Relaxed structures from a DFT study of an adlayer of atomic H on Al/Ni-terminated NiAl(110)

They can include metastable forms and reference structures, such as a clean host or a free molecule. Learned potentials proposed many of the starting structures, and made any amorphous part.

A slab (Al32H22Ni32), relaxed in rev-vdW-DF2 with the first 32 atoms held:
86
Lattice="9.9787 0 0 -3.3262 9.408 0 0 0 22.5" pbc="T T F"
Ni 0 0 6
Al 2.495 0 6
Ni 4.989 0 6
Al 7.484 0 6
Al -0.832 2.352 6
Ni 1.663 2.352 6
Al 4.158 2.352 6
Ni 6.652 2.352 6
Ni -1.663 4.704 6
Al 0.832 4.704 6
Ni 3.326 4.704 6
Al 5.821 4.704 6
Al -2.495 7.056 6
Ni 0 7.056 6
Al 2.495 7.056 6
Ni 4.989 7.056 6
Al 0.832 1.176 8.037
Ni 3.326 1.176 8.037
Al 5.821 1.176 8.037
Ni 8.316 1.176 8.037
Ni 0 3.528 8.037
Al 2.495 3.528 8.037
Ni 4.989 3.528 8.037
Al 7.484 3.528 8.037
Al -0.832 5.88 8.037
Ni 1.663 5.88 8.037
Al 4.158 5.88 8.037
Ni 6.653 5.88 8.037
Ni -1.663 8.232 8.037
Al 0.832 8.232 8.037
Ni 3.326 8.232 8.037
Al 5.821 8.232 8.037
Ni 4.929 0.055 10.009
Al 9.144 2.267 10.039
Al 5.851 4.669 10.033
Al -2.47 7.036 10.041
Ni 4.912 7.066 10.043
Al -0.875 9.393 10.023
Al 7.516 0.009 10.057
Ni 6.665 2.318 10.063
Al 4.157 2.386 10.05
Ni 8.301 4.714 10.054
Al 0.834 4.759 10.076
Ni 3.282 4.751 10.078
Al 2.457 7.088 10.072
Ni 1.631 2.425 10.206
Ni 0.023 7.105 10.21
Ni -3.271 9.344 10.158
H 2.667 1.715 11.207
H 5.748 6.38 11.225
H 2.456 8.928 11.229
H 4.15 4.223 11.302
H -0.754 4.287 11.308
Al 5.757 1.378 12.125
Al 7.433 3.496 12.111
Al 5.761 8.305 12.148
Ni -0.11 3.12 12.205
Al -0.77 5.927 12.241
Al 4.05 6.01 12.195
Ni -1.829 8.075 12.23
Al 0.592 8.525 12.206
Al 0.94 1.024 12.299
Ni 8.239 1.141 12.279
Ni 1.669 6.213 12.325
Al 2.158 3.776 12.376
Ni 6.758 5.773 12.4
Ni 3.375 8.315 12.429
Ni 3.445 1.648 12.612
Ni 5.074 3.712 12.557
H 6.937 7.21 13.141
H 6.932 0.459 13.168
H 8.645 2.563 13.164
H 1.946 7.705 13.152
H 9.176 0.437 13.314
H 3.665 3.149 13.329
H 7.898 5.077 13.292
H 5.311 5.206 13.274
H 2.578 5.375 13.306
H 4.426 7.531 13.332
H -0.732 7.87 13.317
H 4.296 0.558 13.367
H 6.118 2.915 13.419
H 0.512 5.89 13.391
H -2.214 9.005 13.38
H 2.189 1.416 13.544
H 0.777 3.463 13.472
